Relaxed crystal structures

CrAlGe (Fdd2), relaxed in PBE:
{"group": "Fdd2", "cell": {"a": 4.738, "b": 8.639, "c": 8.159}, "sites": [["Cr", "8a", 0, 0, 0], ["Al", "8a", 0, 0, 0.3301], ["Ge", "8a", 0, 0, 0.6709]]}
